Relaxed structures from a DFT study of Zr in place of Hf at the 180° domain wall on (010) in polar orthorhombic (Pca21) Hf0.5Zr0.5O2

They can include metastable forms and reference structures, such as a clean host or a free molecule. Learned potentials proposed many of the starting structures, and made any amorphous part.

The defect with the wall at one place (Hf35O144Zr37), relaxed in r2SCAN+rVV10:
216
Lattice="5.1317 5.1459 0 -5.1317 5.1459 0 -0.1267 0.0529 44.6386" pbc="T T T"
O -3.851 6.205 0.014
O 1.281 6.205 0.014
Hf 0.048 2.52 1.179
Zr -2.478 5.223 1.203
Zr 2.654 5.223 1.203
Hf 0.048 7.666 1.179
O -0.785 0.823 2.235
O 1.778 1.886 2.195
O -0.785 5.969 2.235
O 1.778 7.032 2.195
O -0.915 3.434 2.705
O -0.915 8.58 2.704
O -3.479 4.422 2.755
O 1.653 4.422 2.755
Zr -2.599 2.737 3.805
Zr 2.533 2.737 3.805
Hf -0.036 5.035 3.823
Hf -0.036 10.181 3.823
O -1.288 1.423 4.8
O -3.87 6.355 4.795
O 1.261 6.354 4.795
O -1.288 6.568 4.8
O -1.282 3.988 5.15
O 3.85 3.988 5.15
O 1.266 3.788 5.153
O 1.266 8.934 5.153
Hf -0.027 2.458 6.129
Zr -2.59 5.315 6.139
Zr 2.542 5.315 6.139
Hf -0.027 7.604 6.129
O 1.728 1.885 7.149
O 1.728 7.031 7.149
O -0.835 5.951 7.19
O 4.297 5.951 7.19
O -0.764 3.364 7.747
O -0.764 8.51 7.747
O -3.339 4.469 7.776
O 1.793 4.469 7.776
Zr -2.521 2.699 8.757
Zr 2.611 2.699 8.757
Hf 0.031 5.066 8.774
Hf 0.031 10.212 8.773
O -1.2 1.477 9.871
O -3.781 6.292 9.857
O 1.351 6.293 9.857
O -1.2 6.623 9.871
O 1.254 3.662 10.021
O -1.298 4.1 10.029
O 3.834 4.1 10.029
O 1.254 8.808 10.021
Hf -0.062 2.591 11.188
Zr -2.631 5.188 11.185
Zr 2.501 5.188 11.185
Hf -0.062 7.737 11.188
O 1.217 1.547 12.428
O -1.335 3.621 12.431
O -3.92 4.156 12.425
O 1.212 4.156 12.425
O -1.337 6.23 12.438
O 3.795 6.23 12.438
O 1.217 6.693 12.428
O -1.335 8.767 12.431
Hf -0.052 0.045 13.676
Zr 2.517 2.586 13.678
Hf -0.052 5.191 13.676
Zr 2.516 7.732 13.678
O 1.182 3.682 14.828
O -1.37 4.111 14.835
O 3.761 4.111 14.835
O 1.182 8.828 14.828
O 1.088 1.161 14.995
O -1.463 1.479 15.008
O 1.088 6.307 14.995
O -1.463 6.625 15.008
Hf -0.149 2.719 16.087
Zr -2.727 5.072 16.101
Zr 2.405 5.072 16.101
Hf -0.149 7.864 16.087
O -1.937 3.291 17.067
O 3.195 3.291 17.067
O 0.619 4.435 17.095
O 0.619 9.581 17.095
O 0.699 1.847 17.69
O -1.863 5.876 17.729
O 3.269 5.876 17.729
O 0.699 6.993 17.69
Hf -0.078 0.186 18.738
Hf -0.078 5.331 18.738
Zr -2.646 7.598 18.727
Zr 2.486 7.598 18.727
O 1.182 3.811 19.676
O -1.368 3.968 19.673
O 3.764 3.968 19.673
O 1.182 8.957 19.676
O -1.368 1.386 20.086
O -3.951 6.394 20.084
O 1.18 6.394 20.084
O -1.368 6.532 20.086
Hf -0.091 2.768 21.023
Zr -2.657 5.016 21.03
Zr 2.475 5.016 21.03
Hf -0.091 7.914 21.023
O -1.962 3.248 21.971
O 0.593 4.491 21.996
O -1.962 8.393 21.971
O 0.592 9.638 21.996
O 0.6 1.917 22.709
O -1.953 5.822 22.735
O 3.178 5.821 22.735
O 0.601 7.063 22.709
Hf -0.082 0.198 23.688
Hf -0.082 5.346 23.686
Zr -2.648 7.585 23.679
Zr 2.485 7.584 23.679
O 1.19 3.83 24.606
O -1.359 3.948 24.602
O 3.772 3.948 24.604
O 1.191 8.975 24.603
O -1.36 1.375 25.045
O -3.942 6.403 25.04
O 1.189 6.403 25.04
O -1.361 6.522 25.043
Hf -0.083 2.775 25.959
Zr -2.645 5.011 25.967
Zr 2.481 5.01 25.968
Hf -0.083 7.916 25.958
O -1.961 3.245 26.907
O 0.588 4.5 26.93
O -1.956 8.395 26.912
O 0.599 9.641 26.922
O 0.596 1.929 27.652
O -1.967 5.818 27.682
O 3.15 5.82 27.682
O 0.584 7.074 27.659
Zr -0.081 0.194 28.625
Hf -0.085 5.346 28.629
Zr -2.649 7.585 28.623
Zr 2.481 7.583 28.622
O 1.186 3.831 29.546
O -1.362 3.949 29.545
O 3.763 3.943 29.554
O 1.192 8.968 29.558
O -1.368 1.379 29.992
O -3.94 6.409 29.99
O 1.185 6.401 29.984
O -1.362 6.519 29.988
Hf -0.085 2.773 30.905
Zr -2.65 5.009 30.914
Zr 2.478 5.011 30.913
Hf -0.087 7.915 30.908
O -1.961 3.245 31.854
O 0.59 4.494 31.877
O -1.963 8.39 31.855
O 0.59 9.64 31.876
O 0.589 1.921 32.599
O -1.963 5.817 32.625
O 3.167 5.817 32.624
O 0.591 7.066 32.6
Hf -0.086 0.198 33.571
Hf -0.086 5.343 33.572
Zr -2.653 7.583 33.565
Zr 2.481 7.583 33.564
O 1.186 3.828 34.492
O -1.363 3.948 34.49
O 3.768 3.948 34.49
O 1.186 8.974 34.491
O -1.363 1.376 34.928
O -3.946 6.399 34.925
O 1.186 6.399 34.925
O -1.363 6.522 34.928
Hf -0.084 2.769 35.846
Hf -0.084 7.915 35.845
Zr -2.651 5.011 35.854
Zr 2.481 5.011 35.854
O -1.951 3.249 36.801
O -4.528 4.485 36.826
O 0.604 4.485 36.826
O -1.951 8.395 36.801
O 0.594 1.914 37.533
O 0.594 7.059 37.533
O -1.961 5.821 37.558
O 3.171 5.821 37.558
Hf -0.096 0.191 38.509
Hf -0.096 5.337 38.508
Zr -2.662 7.589 38.502
Zr 2.469 7.589 38.502
O 1.174 3.814 39.456
O -1.374 3.961 39.454
O 3.758 3.961 39.454
O 1.174 8.96 39.456
O -1.371 1.401 39.855
O -3.954 6.372 39.851
O 1.178 6.372 39.851
O -1.371 6.547 39.855
Hf -0.077 2.751 40.795
Zr -2.644 5.028 40.813
Zr 2.488 5.028 40.813
Hf -0.077 7.897 40.795
O -1.808 3.327 41.842
O -1.808 8.473 41.842
O -4.374 4.374 41.889
O 0.758 4.374 41.889
O 0.633 1.838 42.415
O 0.633 6.984 42.415
O -1.929 5.865 42.452
O 3.202 5.864 42.452
Hf -0.166 0.119 43.448
Hf -0.166 5.265 43.448
Zr -2.769 7.688 43.426
Zr 2.363 7.688 43.426
O -1.396 1.567 44.621
O 1.15 3.782 44.622
O -1.397 4.044 44.629
O 3.734 4.044 44.629
O -1.396 6.713 44.621
O 1.15 8.928 44.622

The defect with the wall at one place (Hf35O144Zr37), relaxed in r2SCAN+rVV10:
216
Lattice="5.1317 5.1459 0 -5.1317 5.1459 0 -0.1267 0.0529 44.6386" pbc="T T T"
O -1.323 3.989 0.005
O 3.808 3.989 0.005
O -3.908 6.208 0.015
O 1.224 6.208 0.015
Hf -0.004 2.512 1.182
Zr -2.533 5.231 1.204
Zr 2.599 5.231 1.204
Hf -0.004 7.658 1.183
O 1.759 1.913 2.178
O -0.804 5.938 2.217
O 4.328 5.938 2.216
O 1.76 7.058 2.178
O -0.93 3.403 2.74
O -0.93 8.549 2.74
O -3.496 4.449 2.788
O 1.635 4.449 2.788
Zr -2.659 2.748 3.818
Zr 2.473 2.748 3.818
Hf -0.094 5.025 3.835
Hf -0.094 10.17 3.835
O 1.2 1.228 4.775
O -1.349 1.404 4.78
O 1.201 6.375 4.775
O -1.349 6.55 4.78
O 1.204 3.815 5.176
O -1.345 3.961 5.174
O 3.787 3.961 5.174
O 1.204 8.961 5.176
Hf -0.075 2.439 6.122
Zr -2.64 5.333 6.128
Zr 2.492 5.333 6.128
Hf -0.075 7.585 6.122
O 1.791 1.955 7.071
O -0.764 5.862 7.097
O 4.369 5.861 7.097
O 1.791 7.101 7.071
O -0.775 3.291 7.804
O -3.351 4.527 7.83
O 1.78 4.527 7.83
O -0.774 8.437 7.805
Zr -2.653 2.766 8.776
Zr 2.48 2.765 8.776
Hf -0.088 5.006 8.784
Hf -0.088 10.153 8.786
O 1.191 1.256 9.702
O -1.36 1.376 9.702
O 1.191 6.401 9.7
O -1.359 6.521 9.705
O 1.192 3.828 10.141
O -1.357 3.947 10.138
O 3.773 3.947 10.139
O 1.192 8.975 10.143
Hf -0.086 2.434 11.056
Zr -2.649 5.34 11.065
Zr 2.477 5.339 11.064
Hf -0.085 7.576 11.058
O 1.788 1.955 12.011
O -0.756 5.85 12.028
O 4.364 5.854 12.021
O 1.792 7.104 12.007
O -0.751 3.276 12.757
O -3.318 4.529 12.78
O 1.799 4.532 12.78
O -0.764 8.42 12.751
Zr -2.648 2.766 13.72
Zr 2.481 2.764 13.721
Hf -0.082 5.005 13.726
Zr -0.087 10.156 13.723
O 1.195 6.4 14.646
O -1.353 6.519 14.646
O -1.36 1.383 14.658
O -3.931 6.405 14.654
O 1.195 3.829 15.085
O 3.773 3.942 15.088
O -1.352 3.95 15.081
O 1.201 8.969 15.089
Hf -0.082 2.436 16.006
Zr -2.646 5.337 16.012
Zr 2.481 5.339 16.012
Hf -0.083 7.578 16.003
O 1.788 1.955 16.959
O -0.767 5.861 16.981
O 4.365 5.861 16.981
O 1.785 7.099 16.959
O -0.762 3.287 17.694
O -3.337 4.529 17.719
O 1.793 4.529 17.719
O -0.759 8.432 17.694
Zr -2.642 2.761 18.661
Zr 2.492 2.761 18.662
Hf -0.075 5.01 18.669
Hf -0.075 10.156 18.667
O -1.346 1.384 19.607
O -3.93 6.391 19.605
O 1.202 6.391 19.606
O -1.346 6.53 19.608
O 1.201 3.81 20.018
O -1.348 3.967 20.015
O 3.784 3.967 20.015
O 1.201 8.956 20.018
Hf -0.088 2.446 20.953
Zr -2.653 5.326 20.964
Zr 2.479 5.326 20.964
Hf -0.088 7.593 20.953
O 1.695 1.902 21.963
O -0.867 5.932 22.002
O 4.265 5.932 22.002
O 1.694 7.047 21.963
O -0.786 3.343 22.596
O -3.362 4.487 22.624
O 1.77 4.487 22.624
O -0.787 8.489 22.596
Zr -2.571 2.705 23.59
Zr 2.561 2.705 23.59
Hf -0.018 5.06 23.604
Hf -0.018 10.206 23.604
O -1.255 1.471 24.698
O -3.836 6.299 24.684
O 1.296 6.299 24.684
O -1.255 6.617 24.698
O 1.203 3.666 24.855
O -1.349 4.097 24.862
O 3.783 4.097 24.863
O 1.203 8.812 24.855
Hf -0.115 2.587 26.015
Zr -2.685 5.19 26.013
Zr 2.447 5.19 26.013
Hf -0.115 7.733 26.015
O 1.166 1.546 27.255
O -1.383 3.619 27.263
O -3.968 4.156 27.258
O 1.164 4.156 27.258
O -1.387 6.229 27.265
O 3.744 6.229 27.265
O 1.166 6.692 27.255
O -1.383 8.765 27.263
Zr 2.463 2.586 28.506
Hf -0.107 5.187 28.504
Hf 5.025 5.187 28.504
Zr 2.463 7.732 28.507
O 1.128 3.678 29.658
O -1.424 4.11 29.666
O 3.707 4.11 29.666
O 1.128 8.824 29.658
O 1.033 1.157 29.822
O -1.518 1.477 29.836
O 1.033 6.303 29.823
O -1.518 6.623 29.836
Hf -0.204 2.715 30.916
Zr -2.782 5.071 30.93
Zr 2.349 5.071 30.93
Hf -0.204 7.861 30.916
O -1.989 3.289 31.898
O 3.143 3.289 31.898
O 0.567 4.43 31.926
O 0.567 9.576 31.926
O 0.646 1.842 32.517
O 0.646 6.988 32.517
O -1.915 5.875 32.556
O 3.216 5.875 32.556
Hf -0.135 0.181 33.566
Hf -0.135 5.327 33.566
Zr -2.702 7.596 33.555
Zr 2.429 7.596 33.555
O 1.125 3.806 34.508
O -1.425 3.967 34.505
O 3.707 3.967 34.506
O 1.125 8.952 34.508
O -1.426 1.386 34.914
O -4.009 6.388 34.911
O 1.123 6.388 34.911
O -1.426 6.532 34.914
Hf -0.146 2.763 35.853
Zr -2.713 5.016 35.861
Zr 2.419 5.016 35.861
Hf -0.146 7.909 35.853
O -2.001 3.254 36.812
O 0.553 4.478 36.838
O -2.001 8.4 36.812
O 0.554 9.624 36.838
O 0.549 1.906 37.531
O 0.549 7.052 37.531
O -2.005 5.826 37.557
O 3.127 5.826 37.557
Hf -0.151 0.188 38.513
Hf -0.151 5.334 38.513
Zr -2.717 7.59 38.506
Zr 2.414 7.59 38.506
O 1.117 3.811 39.465
O -1.43 3.963 39.463
O 3.701 3.963 39.463
O 1.117 8.957 39.466
O -1.428 1.403 39.859
O -4.01 6.368 39.855
O 1.122 6.368 39.855
O -1.428 6.549 39.859
Hf -0.133 2.749 40.802
Zr -2.7 5.028 40.819
Zr 2.432 5.028 40.82
Hf -0.133 7.895 40.802
O -1.855 3.33 41.854
O -4.422 4.367 41.902
O 0.71 4.367 41.902
O -1.855 8.476 41.853
O 0.581 1.833 42.417
O 0.581 6.978 42.417
O -1.982 5.866 42.456
O 3.15 5.866 42.456
Zr 2.305 2.546 43.432
Zr 2.305 7.691 43.431
Hf -0.223 5.262 43.454
Hf 4.909 5.262 43.454
O -1.452 1.568 44.621
O 1.097 3.787 44.634
O -1.452 6.714 44.621
O 1.097 8.933 44.634

The defect with the wall at one place (Hf35O144Zr37), relaxed in r2SCAN+rVV10:
216
Lattice="5.1317 5.1459 0 -5.1317 5.1459 0 -0.1267 0.0529 44.6386" pbc="T T T"
O -3.848 6.204 0.012
O 1.284 6.204 0.012
Hf 0.05 2.522 1.176
Zr -2.474 5.221 1.202
Zr 2.657 5.221 1.202
Hf 0.05 7.668 1.176
O -0.79 0.83 2.237
O 1.774 1.882 2.195
O -0.79 5.976 2.238
O 1.775 7.028 2.195
O -0.923 3.442 2.694
O -3.486 4.417 2.746
O 1.645 4.417 2.746
O -0.923 8.588 2.694
Zr -2.598 2.737 3.802
Zr 2.534 2.737 3.801
Hf -0.035 5.037 3.82
Hf -0.035 10.183 3.82
O -1.286 1.425 4.799
O -3.868 6.353 4.793
O 1.263 6.353 4.793
O -1.286 6.571 4.799
O 1.268 3.787 5.149
O -1.28 3.989 5.145
O 3.852 3.989 5.145
O 1.268 8.933 5.149
Hf -0.025 2.459 6.127
Zr -2.588 5.314 6.137
Zr 2.543 5.314 6.137
Hf -0.025 7.605 6.127
O 1.727 1.884 7.148
O 1.727 7.029 7.148
O -0.836 5.953 7.189
O 4.296 5.953 7.189
O -0.766 3.367 7.742
O -0.766 8.513 7.742
O -3.34 4.467 7.771
O 1.792 4.467 7.772
Zr -2.52 2.699 8.755
Zr 2.612 2.699 8.755
Hf 0.032 5.066 8.771
Hf 0.032 10.212 8.771
O -1.199 1.477 9.87
O -3.78 6.291 9.854
O 1.352 6.291 9.855
O -1.199 6.623 9.87
O 1.255 3.661 10.018
O -1.297 4.1 10.025
O 3.835 4.1 10.026
O 1.255 8.807 10.017
Hf -0.06 2.59 11.186
Zr -2.63 5.186 11.183
Zr 2.502 5.186 11.183
Hf -0.06 7.737 11.186
O 1.218 1.545 12.425
O -1.335 3.619 12.427
O -3.921 4.154 12.422
O 1.213 4.154 12.424
O -1.336 6.227 12.437
O 3.797 6.227 12.437
O 1.218 6.691 12.426
O -1.336 8.764 12.428
Hf -0.05 0.043 13.675
Zr 2.517 2.583 13.676
Hf -0.05 5.189 13.672
Zr 2.519 7.729 13.676
O 1.184 3.679 14.827
O -1.367 4.108 14.831
O 3.763 4.107 14.834
O 1.184 8.825 14.824
O 1.09 1.158 14.991
O -1.462 1.476 15.007
O 1.088 6.305 14.993
O -1.462 6.623 15.008
Hf -0.15 2.719 16.086
Zr -2.72 5.072 16.098
Zr 2.405 5.068 16.098
Hf -0.147 7.861 16.084
O -1.936 3.291 17.067
O 3.205 3.296 17.074
O 0.617 4.439 17.092
O 0.627 9.582 17.085
O 0.704 1.853 17.685
O -1.868 5.875 17.731
O 3.252 5.881 17.728
O 0.689 6.998 17.695
Zr -0.08 0.176 18.735
Hf -0.082 5.329 18.74
Zr -2.647 7.597 18.731
Zr 2.482 7.597 18.73
O 1.175 3.809 19.677
O -1.372 3.967 19.676
O 3.753 3.962 19.687
O 1.182 8.946 19.689
O -1.379 1.389 20.094
O -3.952 6.396 20.09
O 1.174 6.389 20.085
O -1.372 6.529 20.09
Hf -0.095 2.765 21.027
Zr -2.661 5.013 21.037
Zr 2.468 5.015 21.037
Hf -0.096 7.908 21.031
O -1.963 3.248 21.979
O 0.589 4.489 22.001
O -1.965 8.392 21.981
O 0.589 9.635 22.002
O 0.597 1.914 22.715
O -1.956 5.82 22.74
O 3.175 5.82 22.74
O 0.6 7.059 22.715
Hf -0.086 0.196 23.692
Hf -0.086 5.342 23.694
Zr -2.653 7.583 23.686
Zr 2.481 7.583 23.686
O 1.185 3.827 24.612
O -1.364 3.948 24.61
O 3.768 3.948 24.61
O 1.185 8.973 24.612
O -1.364 1.374 25.049
O -3.947 6.4 25.047
O 1.185 6.401 25.047
O -1.364 6.519 25.049
Hf -0.087 2.77 25.966
Zr -2.653 5.009 25.974
Zr 2.479 5.009 25.974
Hf -0.087 7.916 25.966
O -1.966 3.241 26.912
O 0.588 4.493 26.937
O -1.967 8.387 26.912
O 0.587 9.639 26.937
O 0.589 1.92 27.661
O -1.965 5.814 27.686
O 3.166 5.815 27.686
O 0.589 7.066 27.66
Hf -0.085 0.198 28.632
Hf -0.085 5.344 28.632
Zr -2.651 7.581 28.624
Zr 2.48 7.581 28.625
O 1.187 3.829 29.549
O -1.363 3.946 29.546
O 3.769 3.946 29.546
O 1.187 8.974 29.549
O -1.363 1.373 29.989
O -3.945 6.401 29.986
O 1.187 6.401 29.986
O -1.363 6.519 29.989
Hf -0.085 2.771 30.904
Zr -2.651 5.009 30.912
Zr 2.48 5.008 30.912
Hf -0.085 7.917 30.904
O -1.965 3.242 31.85
O -1.965 8.388 31.85
O 0.589 4.493 31.875
O 0.589 9.639 31.875
O 0.589 1.92 32.598
O -1.965 5.815 32.624
O 3.166 5.815 32.624
O 0.589 7.066 32.598
Hf -0.086 0.197 33.57
Hf -0.086 5.343 33.57
Zr -2.652 7.582 33.562
Zr 2.48 7.582 33.562
O 1.187 3.828 34.489
O -1.363 3.947 34.487
O 3.769 3.947 34.487
O 1.186 8.974 34.489
O -1.363 1.375 34.926
O -3.945 6.399 34.923
O 1.187 6.399 34.923
O -1.363 6.521 34.926
Hf -0.084 2.769 35.843
Hf -0.084 7.915 35.843
Zr -2.65 5.01 35.851
Zr 2.482 5.01 35.851
O -1.951 3.249 36.798
O -4.528 4.485 36.823
O 0.603 4.485 36.823
O -1.951 8.395 36.798
O 0.593 1.914 37.531
O 0.593 7.06 37.531
O -1.961 5.821 37.556
O 3.171 5.821 37.556
Hf -0.095 0.191 38.506
Hf -0.095 5.337 38.506
Zr -2.662 7.589 38.499
Zr 2.47 7.589 38.499
O 1.174 3.815 39.453
O -1.374 3.961 39.451
O 3.758 3.961 39.451
O 1.174 8.961 39.453
O -3.953 6.373 39.848
O 1.179 6.372 39.848
O -1.37 1.401 39.852
O -1.37 6.547 39.852
Hf -0.076 2.752 40.792
Zr -2.643 5.028 40.809
Zr 2.489 5.028 40.81
Hf -0.076 7.898 40.792
O -1.809 3.325 41.837
O -1.809 8.471 41.837
O -4.376 4.376 41.884
O 0.756 4.376 41.883
O 0.633 1.84 42.413
O 0.633 6.986 42.413
O -1.929 5.864 42.451
O 3.203 5.864 42.45
Hf -0.163 0.121 43.444
Hf -0.163 5.266 43.445
Zr -2.766 7.686 43.424
Zr 2.365 7.686 43.424
O -1.393 1.568 44.619
O 1.152 3.781 44.617
O -1.395 4.045 44.625
O 3.736 4.045 44.624
O -1.392 6.714 44.619
O 1.152 8.927 44.617

The defect with the wall at one place (Hf35O144Zr37), relaxed in r2SCAN+rVV10:
216
Lattice="5.1317 5.1459 0 -5.1317 5.1459 0 -0.1267 0.0529 44.6386" pbc="T T T"
O -3.856 6.211 0.008
O 1.276 6.211 0.009
Hf 0.046 2.519 1.173
Zr -2.479 5.235 1.196
Zr 2.652 5.235 1.196
Hf 0.046 7.665 1.173
O -0.759 0.806 2.212
O 1.806 1.917 2.171
O -0.759 5.952 2.212
O 1.806 7.063 2.171
O -0.886 3.417 2.725
O -0.886 8.564 2.725
O -3.453 4.453 2.773
O 1.678 4.453 2.773
Zr -2.607 2.756 3.807
Zr 2.524 2.756 3.807
Hf -0.043 5.035 3.826
Hf -0.043 10.181 3.826
O -1.297 1.417 4.774
O -3.879 6.382 4.769
O 1.252 6.382 4.769
O -1.297 6.563 4.774
O 1.256 3.822 5.165
O -1.292 3.975 5.162
O 3.839 3.975 5.162
O 1.256 8.968 5.165
Hf -0.024 2.452 6.114
Zr -2.589 5.342 6.121
Zr 2.543 5.342 6.121
Hf -0.024 7.598 6.114
O -0.725 0.735 7.097
O 1.83 1.96 7.072
O -0.725 5.881 7.097
O 1.83 7.106 7.072
O -0.728 3.309 7.79
O -3.305 4.533 7.815
O 1.827 4.533 7.815
O -0.728 8.455 7.79
Zr -2.593 2.771 8.767
Zr 2.539 2.771 8.767
Hf -0.028 5.024 8.775
Hf -0.028 10.17 8.775
O -1.297 1.4 9.717
O -3.88 6.401 9.714
O 1.252 6.401 9.715
O -1.297 6.546 9.718
O 1.251 3.82 10.123
O -1.298 3.981 10.119
O 3.833 3.981 10.12
O 1.251 8.966 10.123
Hf -0.039 2.46 11.061
Zr -2.603 5.337 11.073
Zr 2.529 5.337 11.073
Hf -0.039 7.606 11.062
O 1.742 1.913 12.072
O -0.82 5.946 12.112
O 4.313 5.945 12.11
O 1.741 7.058 12.073
O -0.741 3.358 12.701
O -3.315 4.498 12.731
O 1.816 4.498 12.732
O -0.741 8.503 12.702
Zr -2.522 2.716 13.698
Zr 2.61 2.715 13.698
Hf 0.03 5.071 13.712
Hf 0.029 10.218 13.713
O -1.203 1.483 14.802
O -3.785 6.309 14.792
O 1.344 6.309 14.796
O -1.205 6.627 14.806
O 1.25 3.676 14.961
O -1.299 4.106 14.972
O 3.831 4.106 14.971
O 1.249 8.822 14.962
Hf -0.064 2.596 16.123
Zr -2.634 5.2 16.121
Zr 2.492 5.195 16.122
Hf -0.062 7.739 16.124
O 1.219 1.553 17.361
O -1.326 3.626 17.377
O -3.905 4.153 17.367
O 1.218 4.16 17.368
O -1.337 6.233 17.374
O 3.787 6.241 17.366
O 1.211 6.695 17.37
O -1.334 8.768 17.371
Zr -0.058 0.044 18.617
Hf -0.058 5.187 18.617
Zr -2.614 7.731 18.618
Zr 2.518 7.732 18.616
O 1.175 3.676 19.767
O -1.372 4.103 19.779
O 3.752 4.097 19.782
O 1.183 8.816 19.775
O -1.463 1.471 19.946
O -4.035 6.306 19.943
O 1.089 6.298 19.937
O -1.458 6.615 19.943
Hf -0.149 2.709 21.03
Zr -2.727 5.062 21.045
Zr 2.399 5.064 21.044
Hf -0.149 7.852 21.029
O -1.937 3.279 22.011
O 0.619 4.424 22.039
O -1.938 8.424 22.011
O 0.618 9.57 22.038
O 0.696 1.836 22.635
O 0.699 6.98 22.633
O -1.862 5.865 22.671
O 3.27 5.865 22.67
Hf -0.08 0.174 23.681
Hf -0.08 5.32 23.683
Zr -2.647 7.587 23.67
Zr 2.485 7.586 23.67
O 1.18 3.799 24.62
O -1.369 3.956 24.617
O 3.762 3.956 24.617
O 1.18 8.945 24.619
O -1.37 1.374 25.029
O -3.953 6.382 25.027
O 1.178 6.382 25.027
O -1.37 6.52 25.03
Hf -0.093 2.756 25.966
Zr -2.659 5.005 25.973
Zr 2.473 5.005 25.974
Hf -0.093 7.902 25.966
O -1.963 3.236 26.915
O 0.591 4.479 26.94
O -1.963 8.382 26.915
O 0.591 9.626 26.94
O 0.599 1.905 27.652
O -1.956 5.81 27.678
O 3.176 5.811 27.678
O 0.599 7.051 27.652
Hf -0.085 0.187 28.63
Hf -0.085 5.333 28.63
Zr -2.651 7.574 28.622
Zr 2.481 7.574 28.622
O 1.186 3.818 29.55
O -1.363 3.939 29.546
O 3.768 3.939 29.547
O 1.186 8.964 29.55
O -1.363 1.365 29.986
O -3.945 6.392 29.984
O 1.186 6.392 29.984
O -1.363 6.511 29.987
Hf -0.086 2.762 30.903
Zr -2.652 5.001 30.911
Zr 2.48 5.001 30.911
Hf -0.086 7.908 30.903
O -1.964 3.234 31.85
O -1.964 8.38 31.85
O 0.589 4.485 31.875
O 0.589 9.63 31.875
O 0.589 1.912 32.597
O -1.965 5.808 32.622
O 3.166 5.808 32.622
O 0.589 7.058 32.597
Hf -0.087 0.19 33.568
Hf -0.087 5.336 33.568
Zr -2.653 7.575 33.561
Zr 2.478 7.575 33.561
O 1.185 3.821 34.489
O -1.365 3.941 34.486
O 3.767 3.941 34.486
O 1.185 8.967 34.489
O -1.365 1.369 34.925
O -3.947 6.393 34.922
O 1.185 6.393 34.922
O -1.365 6.515 34.925
Hf -0.086 2.763 35.842
Hf -0.086 7.909 35.842
Zr -2.652 5.004 35.85
Zr 2.479 5.004 35.85
O -1.953 3.244 36.798
O 0.601 4.479 36.822
O -1.953 8.39 36.798
O 0.601 9.625 36.823
O 0.59 1.909 37.53
O 0.59 7.055 37.53
O -1.964 5.816 37.556
O 3.167 5.816 37.556
Hf -0.099 0.186 38.505
Hf -0.099 5.332 38.505
Zr -2.666 7.585 38.499
Zr 2.466 7.585 38.498
O 1.171 3.811 39.453
O -1.378 3.958 39.451
O 3.754 3.958 39.451
O 1.171 8.957 39.453
O -3.957 6.369 39.848
O 1.175 6.369 39.847
O -1.375 1.398 39.852
O -1.375 6.544 39.852
Hf -0.081 2.749 40.791
Zr -2.647 5.026 40.809
Zr 2.484 5.026 40.809
Hf -0.081 7.895 40.791
O -1.811 3.325 41.839
O -1.811 8.471 41.839
O -4.379 4.372 41.886
O 0.753 4.372 41.886
O 0.628 1.837 42.411
O 0.628 6.983 42.411
O -1.936 5.861 42.451
O 3.195 5.862 42.45
Hf -0.17 0.12 43.444
Zr 2.356 2.545 43.423
Hf -0.17 5.265 43.444
Zr 2.356 7.691 43.423
O -1.399 1.571 44.612
O 1.147 3.79 44.62
O -1.399 4.045 44.634
O 3.733 4.045 44.633
O -1.399 6.717 44.612
O 1.147 8.936 44.62
